Relaxed crystal structures

CsSr4YAs4 (P63/mmc), relaxed in r2SCAN:
{"group": "P6_3/mmc", "cell": {"a": 4.977, "c": 34.251}, "sites": [["Cs", "2c", "1/3", "2/3", 0.25], ["Sr", "4e", 0, 0, 0.1571], ["Sr", "4f", "1/3", "2/3", 0.5776], ["Y", "2a", 0, 0, 0], ["As", "4f", "1/3", "2/3", 0.0388], ["As", "4f", "1/3", "2/3", 0.6687]]}

CsSr4YAs4 (C2/m), relaxed in r2SCAN:
{"group": "I2/m", "cell": {"a": 9.185, "b": 5.43, "c": 13.247, "beta": 90.94}, "sites": [["Y", "2a", 0, 0, 0], ["Cs", "2c", 0.5, 0.5, 0], ["As", "4i", 0.8542, 0.5, 0.1152], ["As", "4i", 0.2935, 0, 0.1016], ["Sr", "4i", 0.1756, 0.5, 0.1583], ["Sr", "4i", 0.6607, 0, 0.1472]]}

CsSr4YAs4 (Cm), no spin, relaxed in r2SCAN:
{"group": "Im", "cell": {"a": 9.072, "b": 5.031, "c": 15.652, "beta": 89.62}, "sites": [["Sr", "2a", 0, 0, 0], ["Cs", "2a", 0.4835, 0.5, -0.0015], ["As", "2a", 0.8472, 0.5, 0.1216], ["As", "2a", 0.1389, 0.5, 0.8729], ["As", "2a", 0.283, 0, 0.1303], ["As", "2a", 0.6494, 0, 0.8581], ["Y", "2a", 0.146, 0.5, 0.1783], ["Sr", "2a", 0.8162, 0.5, 0.8311], ["Sr", "2a", 0.646, 0, 0.1673], ["Sr", "2a", 0.3176, 0, 0.8285]]}

CsSr4YAs4 (P21/m), relaxed in r2SCAN:
{"group": "P2_1/m", "cell": {"a": 8.824, "b": 5.015, "c": 16.55, "beta": 89.64}, "sites": [["Sr", "2e", 0.7421, 0.25, -0.003], ["Cs", "2e", 0.7609, 0.25, 0.5018], ["As", "2e", 0.087, 0.25, 0.1099], ["As", "2e", 0.5848, 0.75, 0.0996], ["Sr", "2e", 0.4216, 0.25, 0.1535], ["Sr", "2e", 0.9118, 0.75, 0.1487], ["Y", "2e", 0.0868, 0.25, 0.2943], ["Sr", "2e", 0.5819, 0.75, 0.307], ["As", "2e", 0.3898, 0.25, 0.341], ["As", "2e", 0.9395, 0.75, 0.3346]]}

CsSr4YAs4 (P21/c), relaxed in r2SCAN:
{"group": "P2_1/n", "cell": {"a": 8.672, "b": 12.61, "c": 12.176, "beta": 89.02}, "sites": [["Y", "4e", 0.1234, 0.1467, 0.219], ["Cs", "4e", 0.6405, 0.2117, 0.2363], ["As", "4e", 0.1088, 0.2947, 0.0431], ["As", "4e", 0.6265, 0.3314, 0.9536], ["As", "4e", 0.1279, 0.5111, 0.3241], ["As", "4e", 0.6129, 0.4921, 0.3145], ["Sr", "4e", 0.1386, 0.8671, 0.0423], ["Sr", "4e", 0.6204, 0.8663, 0.0502], ["Sr", "4e", 0.1242, 0.5381, 0.8739], ["Sr", "4e", 0.6216, 0.5723, 0.881]]}

CsSr4YAs4 (P1), no spin, relaxed in r2SCAN:
{"group": "P1", "cell": {"a": 7.553, "b": 7.577, "c": 8.308, "alpha": 85.64, "beta": 63.48, "gamma": 79.56}, "sites": [["Y", "1a", 0, 0, 0], ["Sr", "1a", 0.571, -0.0053, -0.1391], ["Sr", "1a", 0.0446, 0.5027, 0.8997], ["Sr", "1a", 0.4853, 0.5022, 0.0177], ["As", "1a", 0.1855, 0.2207, 0.1306], ["As", "1a", 0.6815, 0.7825, 0.1394], ["As", "1a", 0.3362, 0.7665, 0.7649], ["As", "1a", 0.89, 0.2334, 0.7674], ["Sr", "1a", 0.2727, 0.9973, 0.4411], ["Cs", "1a", 0.707, 0.4359, 0.4532]]}

CsSr4YAs4 (P21/m), relaxed in r2SCAN:
{"group": "P2_1/m", "cell": {"a": 9.106, "b": 9.699, "c": 8.28, "beta": 85.73}, "sites": [["Cs", "2a", 0, 0, 0], ["Sr", "2e", 0.4607, 0.25, -0.0465], ["As", "4f", 0.3515, 0.0094, 0.2387], ["As", "2e", 0.8993, 0.25, 0.3126], ["As", "2e", 0.7954, 0.75, 0.2924], ["Y", "2e", 0.1986, 0.25, 0.3619], ["Sr", "2e", 0.1373, 0.75, 0.3186], ["Sr", "4f", 0.6678, 0.0315, 0.3627]]}

CsSr4YAs4 (Pmn21), relaxed in r2SCAN:
{"group": "Pmn2_1", "cell": {"a": 4.717, "b": 12.111, "c": 12.977}, "sites": [["Cs", "2a", 0, -0.0003, 0.82], ["Sr", "2a", 0, 0.5229, 0.6296], ["As", "2a", 0, 0.7584, 0.3232], ["As", "2a", 0, 0.2895, 0.1418], ["As", "2a", 0, 0.103, 0.5371], ["As", "2a", 0, 0.5947, 0.9942], ["Sr", "2a", 0, 0.2992, 0.3796], ["Y", "2a", 0, 0.7932, 0.1113], ["Sr", "2a", 0, 0.8493, 0.5531], ["Sr", "2a", 0, 0.3601, 0.9097]]}

CsSr4YAs4 (Pmc21), relaxed in r2SCAN:
{"group": "Pmc2_1", "cell": {"a": 4.573, "b": 16.727, "c": 9.075}, "sites": [["Y", "2a", 0, 0.0823, 0.394], ["As", "2a", 0, 0.0482, 0.0952], ["As", "2b", 0.5, 0.1842, 0.4341], ["Sr", "2b", 0.5, 0.1902, 0.0975], ["Cs", "2b", 0.5, 0.9068, 0.2741], ["Sr", "2b", 0.5, 0.6064, 0.3312], ["As", "2b", 0.5, 0.5552, -0.0043], ["As", "2a", 0, 0.7016, 0.4391], ["Sr", "2a", 0, 0.6958, 0.0312], ["Sr", "2a", 0, 0.445, 0.1618]]}

CsSrYAs2 (Cmc21), no spin, relaxed in r2SCAN:
{"group": "Cmc2_1", "cell": {"a": 4.505, "b": 15.726, "c": 9.563}, "sites": [["Y", "4a", 0, 0.0876, 0.394], ["As", "4a", 0, 0.0428, 0.1038], ["As", "4a", 0, 0.6971, 0.4247], ["Sr", "4a", 0, 0.6834, 0.0975], ["Cs", "4a", 0, 0.3946, 0.2674]]}

CsSr4YAs4 (P2/m), relaxed in r2SCAN:
{"group": "P2/m", "cell": {"a": 8.798, "b": 5.007, "c": 66.405, "beta": 89.41}, "sites": [["Y", "2m", 0.3342, 0, 0.0174], ["Sr", "2n", 0.8369, 0.5, 0.0196], ["As", "2m", 0.6459, 0, 0.0256], ["As", "2n", 0.1872, 0.5, 0.028], ["Cs", "2m", 0.0038, 0, 0.0673], ["Cs", "2n", 0.5034, 0.5, 0.0673], ["As", "2m", 0.3612, 0, 0.1091], ["As", "2n", 0.8203, 0.5, 0.1066], ["Y", "2m", 0.6731, 0, 0.1172], ["Sr", "2n", 0.1705, 0.5, 0.1151], ["Y", "2m", 0.3418, 0, 0.1522], ["Sr", "2n", 0.8444, 0.5, 0.1542], ["As", "2m", 0.6538, 0, 0.1602], ["As", "2n", 0.1943, 0.5, 0.1628], ["Cs", "2m", 0.0146, 0, 0.2024], ["Cs", "2n", 0.5127, 0.5, 0.2019], ["As", "2m", 0.3689, 0, 0.2423], ["As", "2n", 0.824, 0.5, 0.2429], ["Y", "2m", 0.6735, 0, 0.2531], ["Sr", "2n", 0.1806, 0.5, 0.251], ["Sr", "2m", 0.3389, 0, 0.289], ["Sr", "2n", 0.8486, 0.5, 0.2895], ["As", "2m", 0.6733, 0, 0.2991], ["As", "2n", 0.1753, 0.5, 0.3029], ["Sr", "2m", 0.0093, 0, 0.3275], ["Sr", "2n", 0.5073, 0.5, 0.327], ["As", "2m", 0.3439, 0, 0.3535], ["As", "2n", 0.8388, 0.5, 0.3533], ["Sr", "2m", 0.6718, 0, 0.3669], ["Sr", "2n", 0.1724, 0.5, 0.3658], ["Sr", "2m", 0.3383, 0, 0.403], ["Sr", "2n", 0.839, 0.5, 0.4032], ["As", "2m", 0.6693, 0, 0.4162], ["As", "2n", 0.1693, 0.5, 0.4159], ["Sr", "2m", 0.0032, 0, 0.4424], ["Sr", "2n", 0.5021, 0.5, 0.4423], ["As", "2m", 0.3358, 0, 0.4687], ["As", "2n", 0.8364, 0.5, 0.4686], ["Sr", "2m", 0.6667, 0, 0.4815], ["Sr", "2n", 0.1667, 0.5, 0.4817]]}

CsSr4YAs4 (P21/c), relaxed in r2SCAN:
{"group": "P2_1/n", "cell": {"a": 9.175, "b": 12.082, "c": 12.951, "beta": 87.3}, "sites": [["Y", "4e", 0.1181, 0.1611, 0.1886], ["Cs", "4e", 0.6125, 0.2455, 0.1867], ["As", "4e", 0.1122, 0.3122, 0.0076], ["As", "4e", 0.6283, 0.3274, 0.9133], ["As", "4e", 0.1426, 0.5289, 0.3575], ["As", "4e", 0.6242, 0.5217, 0.3312], ["Sr", "4e", 0.1281, 0.8671, 0.0561], ["Sr", "4e", 0.6209, 0.8751, 0.0747], ["Sr", "4e", 0.3549, 0.4631, 0.906], ["Sr", "4e", 0.9035, 0.4685, 0.8693]]}

Sr3As2 (P-3m1), no spin, relaxed in r2SCAN:
{"group": "P-3m1", "cell": {"a": 5.126, "c": 7.376}, "sites": [["Sr", "1a", 0, 0, 0], ["Sr", "2d", "1/3", "2/3", 0.6671], ["As", "2d", "1/3", "2/3", 0.2255]]}

CsSr4YAs4 (P21/c), relaxed in r2SCAN+rVV10:
{"group": "P2_1/n", "cell": {"a": 8.632, "b": 12.488, "c": 12.127, "beta": 89}, "sites": [["Y", "4e", 0.1231, 0.1493, 0.2186], ["Cs", "4e", 0.6433, 0.2141, 0.2341], ["As", "4e", 0.1076, 0.2971, 0.0407], ["As", "4e", 0.6255, 0.3312, 0.9537], ["As", "4e", 0.1272, 0.5122, 0.3236], ["As", "4e", 0.6128, 0.4931, 0.3153], ["Sr", "4e", 0.1391, 0.8668, 0.0426], ["Sr", "4e", 0.621, 0.8658, 0.0511], ["Sr", "4e", 0.1246, 0.5334, 0.8747], ["Sr", "4e", 0.6215, 0.5719, 0.8797]]}

CsSr4YAs4 (Cc), relaxed in r2SCAN:
{"group": "Cc", "cell": {"a": 9.365, "b": 43.493, "c": 7.904, "beta": 124.14}, "sites": [["Cs", "4a", 0, 0.2225, 0], ["Cs", "4a", 0.169, 0.2518, 0.6127], ["Sr", "4a", 0.1294, 0.0748, 0.1382], ["Sr", "4a", 0.133, 0.4224, 0.1519], ["Sr", "4a", 0.1843, 0.3556, 0.5029], ["Sr", "4a", 0.1902, 0.0199, 0.5115], ["Sr", "4a", 0.231, 0.1503, 0.8313], ["Sr", "4a", 0.2351, 0.1531, 0.36], ["Sr", "4a", 0.4214, 0.4063, 0.9884], ["Sr", "4a", 0.4385, 0.0576, 0.0096], ["Y", "4a", 0.2109, 0.3343, 0.0321], ["Y", "4a", 0.2511, 0.4991, 0.8819], ["As", "4a", 0.0022, 0.3795, 0.7518], ["As", "4a", 0.0231, 0.3011, 0.161], ["As", "4a", 0.3005, 0.0971, 0.6225], ["As", "4a", 0.3088, 0.4482, 0.6275], ["As", "4a", 0.4364, 0.3203, 0.9132], ["As", "4a", 0.4433, 0.3674, 0.3852], ["As", "4a", 0.4593, 0.019, 0.3921], ["As", "4a", 0.4829, 0.4645, 0.2457]]}

Sr3YAs3 (R3c), no spin, relaxed in r2SCAN:
{"group": "R3c", "cell": {"a": 13.276, "c": 7.844}, "sites": [["Y", "6a", 0, 0, 0.135], ["Sr", "18b", 0.8783, 0.2556, 0.6353], ["As", "18b", 0.8444, 0.0392, 0.4291]]}
